Relaxed structures from a DFT study of these cases:
- an O vacancy with added N near the interface of amorphous SiO2 on amorphous InGaZnO4
- an O vacancy near the interface of amorphous SiO2 on amorphous InGaZnO4

They can include metastable forms and reference structures, such as a clean host or a free molecule. Learned potentials proposed many of the starting structures, and made any amorphous part.

A periodic cell (Ga20In20NO149Si35Zn20, charge +3), relaxed in HSE06:
245
Lattice="11 0 0 0 11 0 0 0 26.3236" pbc="T T T"
O 6.823 4.591 0.053
Si 9.322 10.095 0.062
Zn 8.748 2.092 0.244
O 7.657 10.133 0.168
O 4.555 10.415 0.151
O 6.689 1.949 0.387
Zn 0.536 5.844 0.423
O 9.909 0.572 0.461
O 1.635 7.501 0.53
Ga 6.162 0.194 0.6
O 1.916 2.46 0.628
O 4.593 3.752 0.637
O 1.839 10.373 0.68
In 5.428 5.893 0.986
O 6.837 7.452 1.041
O 9.636 5.979 1.076
O 10.013 9.055 1.093
In 0.773 0.953 1.519
O 9.206 3.156 1.81
Ga 0.944 8.771 1.84
Zn 2.932 3.787 1.851
In 8.765 7.576 1.977
O 1.159 4.847 2.078
O 5.98 10.982 2.394
Ga 10.626 3.935 2.629
O 4.373 5.628 2.717
Zn 4.466 9.628 2.665
O 2.601 8.711 2.842
Zn 7.89 2.629 3.005
O 0.492 10.493 3.045
O 10.897 7.671 3.098
O 3.421 0.152 3.318
O 0.472 2.302 3.26
O 6.158 3.051 3.534
O 3.376 2.942 3.597
O 8.144 8.709 3.616
In 4.903 1.433 3.734
Zn 3.608 7.216 3.692
Zn 7.389 10.468 3.672
Ga 5.501 4.739 3.905
Zn 0.752 6.08 3.91
O 7.028 5.769 3.971
O 8.426 1.114 4.065
Ga 2.069 10.221 4.062
O 10.183 4.855 4.152
O 5.095 8.439 4.211
In 10.449 0.83 4.567
Ga 1.9 2.548 4.574
Zn 6.826 7.591 4.816
In 9.928 8.395 4.836
O 2.364 6.422 4.913
O 6.053 0.161 5.059
O 1.557 0.884 5.324
In 8.5 5.119 5.351
O 4.734 4.82 5.556
O 1.96 9.316 5.611
O 9.976 10.203 5.71
O 1.608 3.891 5.801
Zn 5.043 9.559 5.845
O 8.543 7.15 5.869
In 7.319 1.433 6.115
O 10.095 2.31 6.112
O 0.132 7.215 6.138
Ga 2.988 5.124 6.191
O 7.362 3.622 6.337
Ga 1.85 7.741 6.504
Zn 10.996 3.862 6.865
O 6.14 8.236 6.946
N 9.242 1.631 7.023
Ga 5.476 3.913 7.018
O 5.473 2.049 7.076
O 3.914 10.43 7.081
In 1.813 10.741 7.227
O 9.485 5.075 7.32
O 3.057 6.624 7.383
Ga 9.917 6.97 7.515
Zn 9.647 10.598 7.578
O 3.641 4.062 7.692
O 7.488 10.879 7.905
Ga 4.436 0.88 7.973
Zn 5.252 6.791 8.042
O 6.321 5.135 8.124
Ga 7.391 8.965 8.072
O 9.15 2.413 8.179
O 9.191 8.576 8.176
O 1.629 8.804 8.24
Ga 7.958 4.065 8.32
O 0.236 0.178 8.572
O 2.728 1.344 8.567
Ga 2.565 3.176 8.8
O 0.719 3.528 8.833
O 0.244 6.487 8.858
Ga 6.993 0.895 9.406
Zn 10.628 1.83 9.395
In 2.311 7.129 9.431
O 5.176 0.427 9.619
O 6.94 2.775 9.566
O 4.432 7.576 9.602
Ga 10.719 4.964 9.659
Zn 0.621 9.447 9.809
O 8.877 4.803 9.855
O 6.937 8.864 9.859
In 4.984 9.4 10.336
O 3.447 3.071 10.469
Zn 5.401 3.643 10.515
O 3.136 5.739 10.742
O 6.112 5.459 10.905
O 7.778 0.38 10.95
In 3.12 1.062 11.02
O 10.325 10.178 10.968
O 3.171 10.057 11.085
O 9.902 2.222 11.23
O 1.37 8.067 11.172
In 8.469 9.314 11.198
Ga 7.914 5.622 11.256
O 0.426 4.928 11.356
Ga 4.681 6.486 11.421
Zn 2.319 4.283 11.623
O 8.812 7.148 11.733
In 7.877 2.286 11.81
O 1.313 1.501 11.947
Ga 10.687 0.666 12.024
O 5.789 2.383 12.123
O 4.891 8.235 12.186
In 0.333 6.82 12.479
Zn 10.35 3.814 12.553
O 7.928 4.279 12.567
In 2.739 8.886 12.849
O 3.628 1.249 13.07
O 7.646 9.32 13.121
O 4.593 5.495 13.178
Si 5.189 1.49 13.422
O 5.914 0.041 13.5
O 2.293 6.814 13.474
O 9.933 10.905 13.527
O 2.379 4.149 13.554
O 10.257 5.465 13.677
Zn 8.568 7.66 13.713
O 10.443 8.266 13.717
Ga 5.826 8.998 13.672
O 1.373 10.07 13.847
In 6.201 4.188 13.921
O 8.275 1.936 13.995
In 1.927 2.068 14.023
O 10.838 2.562 13.961
Si 3.162 5.53 14.013
Zn 7.851 0.036 14.075
Si 10.857 9.74 14.243
O 6.656 7.532 14.548
O 5.384 2.482 14.644
O 4.149 9.132 14.571
Si 9.536 2.415 14.932
Si 9.857 5.344 15.237
O 9.209 3.892 15.516
O 8.739 6.515 15.522
O 6.508 5.109 15.649
O 3.465 5.616 15.583
Si 7.089 6.564 15.782
O 10.352 9.832 15.79
O 2.145 1.919 15.976
O 9.871 1.411 16.14
O 0.173 5.597 16.105
Si 4.141 9.627 16.139
O 5.45 10.575 16.253
O 7.925 10.791 16.42
O 2.818 10.426 16.543
Si 9.552 10.918 16.675
O 4.412 3.674 17.069
Si 3.636 5.07 17.102
O 4.389 8.409 17.148
Si 2.508 0.914 17.152
O 6.764 7.232 17.2
Si 6.542 0.164 17.27
O 6.327 1.75 17.464
Si 0.635 5.497 17.641
O 2.142 4.926 17.718
O 3.806 1.36 18.029
Si 4.964 2.486 17.989
Si 5.354 7.419 17.979
O 4.511 6.051 18.051
O 1.288 0.801 18.193
O 9.907 10.718 18.216
O 0.574 6.995 18.25
O 10.593 4.553 18.43
O 6.523 10.455 18.719
Si 10.939 0.681 19.033
O 10.133 2.064 19.169
O 5.803 8.032 19.416
O 5.305 3.087 19.456
O 2.584 8.098 19.578
Si 10.342 3.564 19.676
Si 1.123 7.41 19.699
Si 5.885 9.584 19.922
O 4.343 9.939 20.274
O 0.149 8.464 20.441
O 0.272 0.091 20.484
O 9.037 4.027 20.528
O 3.109 4.136 20.466
O 0.634 3.555 20.639
O 1.259 6.083 20.6
Si 4.676 3.887 20.691
Si 3.319 8.824 20.827
O 5.33 5.361 20.915
Si 1.721 4.63 21.091
Si 0.619 9.759 21.303
O 6.679 9.822 21.302
O 4.014 7.656 21.727
O 2.186 9.6 21.675
O 4.873 3.025 22.047
Si 8.75 4.01 22.108
Si 4.993 6.426 22.08
O 7.463 3.126 22.493
O 6.396 7.055 22.546
O 1.847 4.734 22.704
O 8.535 5.508 22.693
O 10.848 9.837 22.704
O 8.845 8.137 22.792
Si 6.759 10.45 22.801
O 6.063 0.9 22.923
O 10.097 3.499 22.85
Si 6.06 2.499 22.989
Si 7.878 6.902 23.118
O 8.349 10.708 23.052
O 4.322 5.567 23.316
Si 9.425 9.55 23.339
Si 2.888 5.051 23.875
O 6.141 9.512 23.957
Si 10.49 3.527 24.404
O 5.736 2.969 24.524
O 0.618 2.401 24.693
O 2.918 3.677 24.773
O 2.376 6.299 24.797
O 7.716 6.859 24.755
O 9.67 9.519 24.938
O 2.84 9.069 25.04
O 2.813 0.901 25.065
O 9.037 3.244 25.131
O 10.812 4.978 25.091
Si 2.118 2.369 25.319
In 6.354 8.357 25.554
In 8.693 5.281 25.736
Si 2.816 7.576 25.696
Si 3.017 10.478 25.858
Si 5.878 3.277 26.09
O 4.388 7.319 26.154

A periodic cell (Ga20In20NO149Si35Zn20, charge +3, net moment 2 μB), relaxed in HSE06:
245
Lattice="11 0 0 0 11 0 0 0 26.3236" pbc="T T T"
Si 9.344 10.088 0.131
O 7.68 10.042 0.278
O 4.642 10.262 0.276
O 6.666 1.855 0.384
Zn 0.461 5.716 0.468
O 1.611 7.377 0.54
O 9.874 0.553 0.626
Zn 8.715 2.155 0.573
O 4.572 3.674 0.595
Ga 6.226 0.126 0.737
O 1.924 2.37 0.66
O 1.902 10.281 0.753
In 5.399 5.761 0.905
O 9.554 5.96 0.921
O 6.665 7.456 1.108
O 10.051 9.007 1.12
In 0.804 0.814 1.587
In 8.673 7.527 1.781
Zn 2.852 3.667 1.899
Ga 0.987 8.635 1.884
O 1.039 4.694 2.144
O 9.033 3.2 2.151
O 6.141 10.935 2.583
O 4.352 5.51 2.662
Zn 4.654 9.445 2.742
Ga 10.651 3.639 2.843
O 2.696 8.53 2.833
O 6.066 3.003 3.107
O 10.971 7.463 3.074
O 0.628 10.229 3.148
O 0.344 1.978 3.227
O 3.606 10.952 3.313
Zn 7.878 2.633 3.542
O 8.237 8.639 3.485
In 4.847 1.49 3.627
O 3.196 2.825 3.603
Zn 7.713 10.44 3.568
Zn 3.616 7.029 3.651
Ga 5.553 4.633 3.774
O 7.08 5.67 3.83
Zn 0.839 5.885 3.813
Ga 2.259 10.013 4.072
O 5.122 8.241 4.286
O 8.543 0.95 4.384
O 10.364 4.553 4.481
Zn 6.873 7.499 4.583
In 10.709 0.646 4.721
In 9.963 8.238 4.728
O 2.414 6.169 4.928
Ga 2.67 2.2 5.245
O 1.784 0.567 5.375
In 8.43 5.129 5.377
O 7.392 3.3 5.543
O 4.845 4.625 5.472
O 2.626 9.035 5.633
O 8.468 7.159 5.749
O 6.738 10.238 5.691
O 4.447 1.739 5.759
O 10.347 9.911 5.816
O 0.135 7.048 6.085
Zn 4.707 8.804 6.15
O 1.967 3.59 6.308
Zn 10.976 3.772 6.302
Ga 3.229 5.026 6.276
O 10.311 1.934 6.36
Ga 1.881 7.506 6.402
In 8.229 1.627 6.459
N 7.499 10.316 6.654
Ga 5.728 3.574 6.75
O 6.11 7.772 7.108
O 9.507 4.841 7.23
In 2.122 10.508 7.257
O 3.059 6.471 7.404
O 4.289 10.121 7.537
Ga 4.623 0.948 7.564
O 6.273 1.831 7.551
Ga 10.129 6.582 7.578
O 6.698 4.902 7.687
Zn 10.552 9.452 7.701
O 4.104 3.932 7.892
Ga 7.525 8.586 7.878
O 2.853 1.347 7.964
O 1.47 8.61 8.024
O 9.26 8.112 8.23
Zn 10.548 1.668 8.445
Ga 2.488 3.059 8.441
O 8.625 2.239 8.465
Zn 5.632 6.5 8.502
O 0.436 10.974 8.489
Ga 8.014 4.044 8.672
O 0.652 3.282 8.79
O 0.452 6.135 8.805
In 2.314 7.046 9.392
Ga 6.77 1.512 9.461
O 4.341 7.705 9.545
O 6.992 9.312 9.48
O 5.045 0.737 9.585
Ga 10.849 4.67 9.737
In 4.838 9.652 9.776
O 6.676 3.326 9.921
Zn 4.869 4.083 9.903
O 9.011 4.977 9.907
O 3.172 3.023 10.239
Zn 1.004 9.821 10.21
O 6.313 6.184 10.447
O 3.536 5.579 10.544
O 7.698 0.758 10.821
O 2.922 10.206 10.753
O 10.324 10.493 10.866
In 8.398 9.742 10.986
In 3.2 1.185 11.117
O 1.422 8.063 11.077
Ga 7.966 5.882 11.238
O 0.585 5.024 11.372
Ga 4.788 6.764 11.367
O 9.79 2.598 11.453
Zn 2.414 4.311 11.53
O 8.989 7.343 11.659
Ga 10.608 1.003 11.941
In 7.764 2.632 11.905
O 1.322 1.67 12.027
O 4.806 8.552 12.061
O 5.707 2.436 12.26
In 0.184 6.965 12.378
O 7.598 4.649 12.553
Zn 10.581 3.915 12.674
In 2.767 8.945 12.829
O 7.617 9.537 12.871
O 4.602 5.757 13.075
O 3.634 1.153 13.156
O 9.945 0.089 13.449
O 2.236 6.895 13.381
Si 5.168 1.572 13.546
O 2.502 4.209 13.457
Zn 8.546 7.925 13.571
Ga 5.799 9.234 13.578
O 5.967 0.165 13.717
O 10.232 5.576 13.659
O 10.434 8.435 13.686
O 1.39 10.176 13.732
In 6.023 4.316 13.941
Si 3.157 5.655 13.916
Zn 7.935 0.202 13.972
O 8.257 2.13 14.034
In 1.942 2.132 14.061
O 10.88 2.718 14.156
Si 10.866 9.919 14.165
O 6.695 7.79 14.414
O 4.123 9.228 14.548
O 5.224 2.621 14.74
Si 9.498 2.591 15.009
Si 9.79 5.511 15.221
O 9.12 4.076 15.537
O 3.471 5.661 15.489
O 8.697 6.708 15.452
O 6.41 5.368 15.573
Si 7.049 6.798 15.67
O 10.391 10.052 15.719
O 2.141 2.06 16.015
O 0.087 5.724 16.129
Si 4.08 9.709 16.125
O 9.752 1.573 16.226
O 5.419 10.587 16.318
O 2.773 10.556 16.499
O 7.919 10.815 16.451
Si 9.534 0.034 16.676
Si 3.629 5.13 17.027
O 4.418 3.743 17.06
O 6.672 7.487 17.067
O 4.218 8.471 17.132
Si 2.492 1.024 17.17
Si 6.537 0.195 17.289
O 6.324 1.789 17.435
O 2.126 4.987 17.625
Si 0.61 5.54 17.639
Si 5.278 7.522 17.9
O 3.805 1.432 18.038
Si 4.976 2.544 17.965
O 4.507 6.116 17.965
O 1.277 0.931 18.221
O 9.934 10.774 18.2
O 0.578 7.015 18.304
O 10.611 4.563 18.46
O 6.508 10.528 18.764
Si 10.932 0.731 19.059
O 10.079 2.088 19.258
O 5.351 3.132 19.43
O 5.745 8.079 19.353
O 2.605 8.088 19.647
Si 10.336 3.598 19.725
Si 1.141 7.404 19.751
Si 5.871 9.602 19.925
O 4.343 9.961 20.337
O 3.112 4.107 20.408
O 0.291 0.081 20.48
O 0.162 8.45 20.495
O 9.084 4.124 20.641
O 1.279 6.064 20.635
O 0.639 3.537 20.667
Si 4.68 3.89 20.667
O 5.293 5.375 20.916
Si 3.334 8.831 20.89
Si 1.748 4.6 21.084
O 6.692 9.736 21.306
Si 0.623 9.764 21.329
O 2.185 9.601 21.727
O 4.051 7.675 21.797
O 4.874 3.018 22.018
Si 5.002 6.41 22.114
Si 8.771 3.97 22.211
O 7.45 3.105 22.508
O 6.447 6.982 22.543
O 1.9 4.656 22.69
O 10.831 9.852 22.719
O 6.046 0.853 22.829
Si 6.738 10.398 22.792
O 10.072 3.354 22.945
O 8.889 8.082 22.903
Si 6.042 2.447 22.959
O 8.561 5.42 22.984
O 8.32 10.654 23.073
Si 7.879 6.881 23.226
O 4.341 5.537 23.351
Si 9.43 9.542 23.388
Si 2.902 4.985 23.883
O 6.102 9.489 23.964
O 5.705 2.851 24.505
Si 10.518 3.335 24.491
O 0.681 2.229 24.709
O 2.917 3.609 24.785
O 2.336 6.242 24.761
O 7.642 6.884 24.851
O 9.704 9.595 24.983
O 10.856 4.807 25.122
O 2.871 9.005 25.105
O 2.939 0.825 25.17
O 9.1 3.058 25.285
Si 2.171 2.279 25.362
In 8.68 5.166 25.581
In 6.212 8.352 25.589
Si 2.78 7.483 25.697
Si 3.089 10.39 25.949
Si 5.863 3.17 26.069
O 4.35 7.2 26.125
O 6.819 4.495 26.292

A periodic cell (Ga20In20NO149Si35Zn20, charge +2, net moment 1 μB), relaxed in HSE06:
245
Lattice="11 0 0 0 11 0 0 0 26.3236" pbc="T T T"
Si 9.304 10.09 0.138
O 7.607 9.949 0.271
O 4.645 10.274 0.302
O 6.679 1.861 0.416
Zn 0.462 5.769 0.52
O 1.59 7.438 0.528
O 9.734 0.539 0.577
Zn 8.818 2.156 0.595
O 4.635 3.731 0.566
O 2.132 2.469 0.714
Ga 6.253 0.131 0.76
O 1.943 10.357 0.78
In 5.414 5.763 0.886
O 9.559 5.993 0.962
O 6.67 7.419 1.12
O 10.019 9.008 1.142
In 8.655 7.543 1.837
Zn 2.966 3.876 1.932
Ga 0.92 8.721 1.859
In 1.706 0.961 2.103
O 9.055 3.256 2.17
O 1.065 4.726 2.172
Zn 4.562 9.415 2.613
O 6.062 10.9 2.605
O 4.321 5.432 2.653
Ga 10.693 3.624 2.846
O 2.693 8.49 2.82
O 6.05 2.961 3.129
O 10.973 7.486 3.076
O 0.682 10.22 3.185
O 3.431 10.982 3.174
O 0.399 1.998 3.313
O 3.085 2.601 3.455
Zn 7.884 2.564 3.488
O 8.194 8.586 3.574
In 4.865 1.406 3.653
Zn 3.646 7.008 3.67
Zn 7.559 10.372 3.747
Ga 5.572 4.601 3.781
Zn 0.827 5.915 3.848
O 7.044 5.679 3.903
Ga 2.258 9.881 4.127
O 5.114 8.248 4.205
O 8.545 0.92 4.299
O 10.389 4.543 4.489
In 10.657 0.606 4.683
Zn 6.856 7.487 4.748
In 9.963 8.228 4.734
O 2.441 6.15 4.93
Ga 2.613 2.146 5.205
In 8.456 5.033 5.342
O 1.755 0.503 5.377
O 4.794 4.514 5.446
O 7.378 3.241 5.579
O 6.607 10.225 5.62
O 4.363 1.612 5.698
O 2.697 8.996 5.672
O 8.579 7.04 5.81
O 10.34 9.893 5.824
O 0.168 7.05 6.062
Zn 4.839 8.951 6.08
O 1.948 3.549 6.242
O 10.267 1.896 6.349
Zn 10.954 3.722 6.311
Ga 3.206 4.984 6.285
In 8.177 1.481 6.448
Ga 1.9 7.487 6.43
N 7.456 10.419 6.63
Ga 5.756 3.603 6.768
O 6.166 7.793 7.016
O 9.486 4.803 7.25
In 2.108 10.505 7.264
O 2.997 6.4 7.437
Ga 4.585 0.957 7.548
Ga 10.004 6.627 7.472
O 6.172 1.888 7.577
O 4.281 10.133 7.566
O 6.678 4.936 7.702
Zn 10.54 9.46 7.717
Ga 7.502 8.812 7.771
O 4.063 3.921 7.874
O 2.825 1.346 7.974
O 1.476 8.627 8.032
O 9.2 8.177 8.206
Zn 10.501 1.674 8.411
Ga 2.461 3.054 8.448
O 8.568 2.221 8.457
Zn 5.715 6.603 8.492
O 0.419 10.988 8.503
Ga 8.02 4.039 8.635
O 0.626 3.311 8.744
O 0.355 6.219 8.761
In 2.28 7.037 9.383
Ga 6.728 1.541 9.457
O 4.328 7.706 9.521
O 6.936 9.317 9.469
O 5.004 0.753 9.637
Ga 10.823 4.731 9.667
Zn 4.845 4.121 9.849
In 4.806 9.66 9.763
O 6.65 3.353 9.922
O 8.985 4.944 9.918
O 3.151 3.034 10.235
Zn 0.985 9.819 10.194
O 6.309 6.211 10.442
O 3.514 5.589 10.539
O 7.662 0.773 10.815
O 2.895 10.199 10.769
In 8.36 9.753 10.931
O 10.3 10.47 10.873
In 3.21 1.185 11.098
O 1.406 8.06 11.072
Ga 7.957 5.878 11.222
O 0.566 5.03 11.322
Ga 4.772 6.771 11.344
O 9.787 2.573 11.451
Zn 2.391 4.317 11.515
O 8.994 7.323 11.658
Ga 10.603 0.983 11.932
In 7.762 2.658 11.873
O 1.319 1.646 12.02
O 4.786 8.548 12.055
O 5.718 2.478 12.305
In 0.159 6.959 12.355
Zn 10.589 3.904 12.638
O 7.598 4.661 12.554
In 2.747 8.946 12.805
O 7.598 9.533 12.826
O 3.636 1.162 13.144
O 4.586 5.754 13.062
O 2.483 4.209 13.444
O 2.221 6.896 13.373
O 9.944 0.082 13.454
Zn 8.533 7.932 13.541
Si 5.163 1.576 13.56
Ga 5.787 9.236 13.556
O 5.964 0.167 13.707
O 10.257 5.554 13.655
O 10.423 8.426 13.688
O 1.383 10.165 13.745
Zn 7.936 0.209 13.891
In 6.001 4.298 13.914
Si 3.142 5.655 13.901
In 1.935 2.124 14.047
O 8.254 2.129 14.017
O 10.878 2.716 14.142
Si 10.858 9.907 14.169
O 6.694 7.806 14.406
O 4.116 9.238 14.534
O 5.202 2.611 14.766
Si 9.495 2.583 14.991
Si 9.788 5.498 15.207
O 8.688 6.691 15.424
O 9.119 4.065 15.529
O 6.388 5.368 15.539
O 3.452 5.657 15.478
Si 7.043 6.79 15.644
O 10.384 10.04 15.724
O 2.126 2.05 16.008
O 0.067 5.722 16.142
Si 4.08 9.713 16.11
O 9.75 1.566 16.212
O 5.414 10.596 16.311
O 2.772 10.553 16.498
O 7.917 10.809 16.47
Si 9.528 0.031 16.673
Si 3.619 5.136 17.017
O 4.408 3.75 17.062
O 6.674 7.47 17.051
O 4.223 8.471 17.111
Si 2.49 1.022 17.165
Si 6.533 0.201 17.284
O 6.324 1.796 17.424
O 2.12 4.995 17.624
Si 0.6 5.54 17.646
Si 5.28 7.523 17.883
O 3.805 1.437 18.029
Si 4.975 2.549 17.956
O 4.499 6.123 17.953
O 1.286 0.922 18.231
O 9.94 10.775 18.196
O 0.562 7.014 18.313
O 10.619 4.553 18.478
O 6.493 10.541 18.761
Si 10.94 0.718 19.065
O 10.097 2.079 19.275
O 5.744 8.087 19.333
O 5.361 3.131 19.421
O 2.594 8.099 19.642
Si 10.36 3.586 19.746
Si 1.139 7.397 19.757
Si 5.865 9.606 19.917
O 4.336 9.964 20.329
O 3.134 4.08 20.432
O 0.288 0.054 20.484
O 0.16 8.426 20.526
O 1.305 6.048 20.619
O 0.668 3.524 20.679
Si 4.709 3.887 20.669
O 9.121 4.111 20.673
O 5.3 5.383 20.893
Si 3.331 8.833 20.887
Si 1.772 4.592 21.098
O 6.69 9.734 21.293
Si 0.617 9.747 21.354
O 2.185 9.593 21.737
O 4.063 7.676 21.777
O 4.943 3.029 22.019
Si 5.02 6.417 22.097
Si 8.821 3.955 22.248
O 7.521 3.054 22.527
O 6.471 6.978 22.505
O 1.921 4.687 22.7
O 10.832 9.844 22.746
O 6.058 0.84 22.827
Si 6.738 10.378 22.79
O 8.906 8.058 22.872
Si 6.094 2.433 22.968
O 10.139 3.38 22.986
O 8.567 5.406 22.994
O 8.32 10.623 23.073
Si 7.889 6.87 23.218
O 4.369 5.554 23.34
Si 9.426 9.509 23.407
Si 2.93 5.015 23.891
O 6.085 9.458 23.939
O 5.761 2.842 24.51
Si 10.563 3.386 24.546
O 0.731 2.298 24.805
O 2.97 3.641 24.779
O 2.374 6.279 24.762
O 7.64 6.89 24.837
O 9.645 9.503 25.003
O 10.893 4.872 25.15
O 2.865 9.042 25.104
O 2.98 0.862 25.178
O 9.135 3.12 25.312
Si 2.236 2.324 25.412
In 8.714 5.208 25.612
In 6.255 8.377 25.611
Si 2.782 7.523 25.711
Si 3.099 10.421 25.949
Si 5.927 3.18 26.071
O 4.343 7.247 26.171
O 6.872 4.508 26.29

A periodic cell (Ga20In20NO149Si35Zn20, charge +1), relaxed in HSE06:
245
Lattice="11 0 0 0 11 0 0 0 26.3236" pbc="T T T"
O 6.853 4.535 0.014
Si 9.288 10.058 0.101
O 4.685 10.298 0.108
O 7.595 9.949 0.188
O 9.744 0.522 0.436
O 6.693 1.876 0.407
Zn 8.841 2.129 0.508
O 1.511 7.463 0.548
O 4.621 3.736 0.558
Zn 0.401 5.774 0.583
Ga 6.242 0.138 0.724
O 2.108 2.501 0.732
In 5.356 5.781 0.896
O 2.042 10.433 0.859
O 9.498 6.041 0.987
O 6.597 7.447 1.11
O 9.961 9.025 1.188
In 8.562 7.576 1.864
Ga 0.856 8.694 1.928
Zn 2.98 3.856 1.966
O 9.08 3.217 2.098
In 1.852 1.007 2.21
O 1.033 4.713 2.201
O 6.025 10.789 2.5
O 4.297 5.392 2.673
Zn 4.589 9.383 2.683
O 2.681 8.444 2.831
Ga 10.689 3.564 2.857
O 10.913 7.468 3.128
O 5.974 2.829 3.182
O 0.658 10.173 3.246
Zn 7.833 2.458 3.29
O 3.469 10.929 3.342
O 0.413 1.96 3.374
O 3.088 2.511 3.439
O 8.079 8.52 3.64
Zn 3.643 6.975 3.727
Ga 5.536 4.497 3.786
O 6.998 5.605 3.894
Zn 0.771 5.889 3.886
Zn 7.401 10.304 3.868
In 5.005 1.197 4.002
Ga 2.242 9.808 4.139
O 8.518 0.887 4.173
O 5.094 8.227 4.263
O 10.345 4.493 4.486
In 10.573 0.544 4.708
Zn 6.798 7.373 4.822
In 9.872 8.187 4.779
O 2.399 6.119 4.945
Ga 2.49 2.157 5.158
In 8.406 4.921 5.321
O 6.168 10.932 5.297
O 1.66 0.512 5.446
O 4.758 4.565 5.453
O 7.257 3.199 5.609
O 2.596 9.01 5.714
O 4.191 1.829 5.875
O 8.577 6.909 5.855
Zn 5.095 9.326 5.962
N 9.894 9.892 6.021
O 0.172 7.063 6.091
In 7.921 1.297 6.288
O 10.075 1.853 6.314
O 1.852 3.537 6.252
Zn 10.871 3.614 6.305
Ga 3.154 4.934 6.3
Ga 1.929 7.453 6.436
O 8.526 10.17 6.554
Ga 5.678 3.563 6.751
O 6.286 7.965 6.918
O 9.438 4.704 7.249
In 2.11 10.491 7.288
O 3.037 6.373 7.437
Ga 10.036 6.497 7.474
Ga 4.519 1.003 7.594
O 6.146 1.831 7.593
O 4.279 10.168 7.552
O 6.603 4.921 7.708
Ga 7.74 8.783 7.671
Zn 10.639 9.291 7.775
O 3.995 3.865 7.877
O 1.526 8.577 8.089
O 2.791 1.262 8.209
Zn 10.385 1.548 8.309
O 9.28 7.997 8.317
O 8.472 2.117 8.422
Zn 5.756 6.665 8.378
Ga 2.392 3.006 8.48
O 0.409 10.924 8.505
Ga 7.999 3.986 8.577
O 0.424 6.066 8.72
O 0.559 3.183 8.758
O 7.054 9.529 9.241
Ga 6.794 1.505 9.449
In 2.315 6.989 9.375
O 4.401 7.712 9.457
O 5.051 0.739 9.71
Ga 10.825 4.627 9.68
In 4.852 9.664 9.678
Zn 4.845 4.104 9.785
O 6.647 3.337 9.907
O 8.986 4.876 9.888
Zn 1.025 9.806 10.184
O 3.15 3.053 10.252
O 6.389 6.297 10.39
O 3.575 5.603 10.527
In 8.393 9.787 10.828
O 2.925 10.169 10.772
O 7.697 0.801 10.888
O 10.338 10.462 10.868
In 3.235 1.169 11.05
O 1.437 8.032 11.051
Ga 8.005 5.884 11.166
O 0.599 5.013 11.312
Ga 4.846 6.776 11.307
O 9.832 2.596 11.438
Zn 2.439 4.342 11.52
O 9.065 7.303 11.621
In 7.799 2.731 11.827
Ga 10.633 0.992 11.896
O 1.352 1.624 12.013
O 4.821 8.536 12.029
O 5.768 2.54 12.342
In 0.181 6.952 12.333
O 7.621 4.709 12.534
Zn 10.645 3.901 12.646
O 7.599 9.511 12.703
In 2.774 8.946 12.76
O 3.68 1.175 13.109
O 4.618 5.763 13.051
O 9.973 0.086 13.424
O 2.517 4.217 13.446
O 2.248 6.902 13.364
Zn 8.552 7.946 13.468
Ga 5.815 9.245 13.514
Si 5.199 1.588 13.554
O 10.289 5.552 13.648
O 6.005 0.173 13.668
Zn 7.971 0.239 13.677
O 10.433 8.425 13.666
O 1.406 10.147 13.737
In 6.021 4.289 13.893
Si 3.176 5.668 13.89
In 1.976 2.112 14.022
O 8.287 2.143 13.973
O 10.915 2.708 14.143
Si 10.875 9.904 14.146
O 6.759 7.859 14.402
O 4.147 9.257 14.503
O 5.219 2.599 14.782
Si 9.516 2.576 14.967
Si 9.809 5.493 15.194
O 8.719 6.686 15.427
O 9.139 4.059 15.511
O 6.399 5.401 15.496
O 3.472 5.676 15.473
Si 7.079 6.81 15.624
O 10.39 10.041 15.698
O 2.143 2.05 15.989
O 0.092 5.706 16.13
Si 4.108 9.732 16.077
O 9.751 1.561 16.193
O 5.425 10.636 16.286
O 2.792 10.556 16.482
O 7.928 10.796 16.509
Si 9.534 0.026 16.654
Si 3.639 5.154 17.008
O 6.702 7.47 17.042
Si 2.51 1.026 17.147
O 4.432 3.772 17.062
O 4.261 8.49 17.079
Si 6.543 0.22 17.274
O 6.347 1.819 17.423
O 2.142 5.005 17.623
Si 0.617 5.537 17.635
Si 4.992 2.562 17.947
O 4.512 6.147 17.944
Si 5.305 7.541 17.864
O 3.825 1.446 18.008
O 1.317 0.932 18.228
O 9.98 10.771 18.171
O 0.568 7.017 18.293
O 10.634 4.556 18.471
O 6.466 10.569 18.754
Si 10.961 0.72 19.045
O 10.114 2.08 19.255
O 5.753 8.109 19.319
O 5.358 3.13 19.424
O 2.59 8.13 19.616
Si 10.357 3.588 19.735
Si 1.147 7.402 19.734
Si 5.864 9.627 19.912
O 4.337 9.972 20.343
O 0.287 0.051 20.469
O 3.115 4.025 20.452
O 0.158 8.416 20.51
O 1.342 6.049 20.583
O 0.651 3.536 20.686
Si 4.695 3.867 20.678
O 9.108 4.108 20.651
O 5.25 5.376 20.892
Si 3.319 8.844 20.877
Si 1.767 4.593 21.1
Si 0.602 9.742 21.34
O 6.712 9.779 21.271
O 2.17 9.598 21.727
O 4.03 7.674 21.76
O 4.954 3.016 22.026
Si 4.985 6.419 22.092
Si 8.81 3.968 22.233
O 7.534 3.03 22.505
O 6.443 6.978 22.46
O 1.898 4.722 22.699
O 10.805 9.83 22.724
O 8.88 8.038 22.844
Si 6.733 10.37 22.792
O 6.065 0.838 22.875
Si 6.107 2.434 22.983
O 10.145 3.436 22.972
O 8.518 5.411 22.966
O 8.309 10.597 23.128
Si 7.842 6.872 23.206
O 4.336 5.579 23.351
Si 9.417 9.469 23.413
Si 2.891 5.057 23.906
O 6.049 9.395 23.866
O 5.783 2.889 24.511
Si 10.534 3.448 24.541
O 0.693 2.361 24.822
O 2.932 3.687 24.796
O 2.322 6.327 24.755
O 7.575 6.898 24.82
O 9.672 9.395 25.001
O 2.769 9.079 25.124
O 2.925 0.906 25.157
O 10.848 4.927 25.17
O 9.089 3.175 25.268
Si 2.198 2.365 25.434
In 8.671 5.253 25.636
In 6.167 8.421 25.609
Si 2.705 7.561 25.732
Si 3.091 10.468 25.936
Si 5.93 3.198 26.085
O 4.264 7.272 26.194
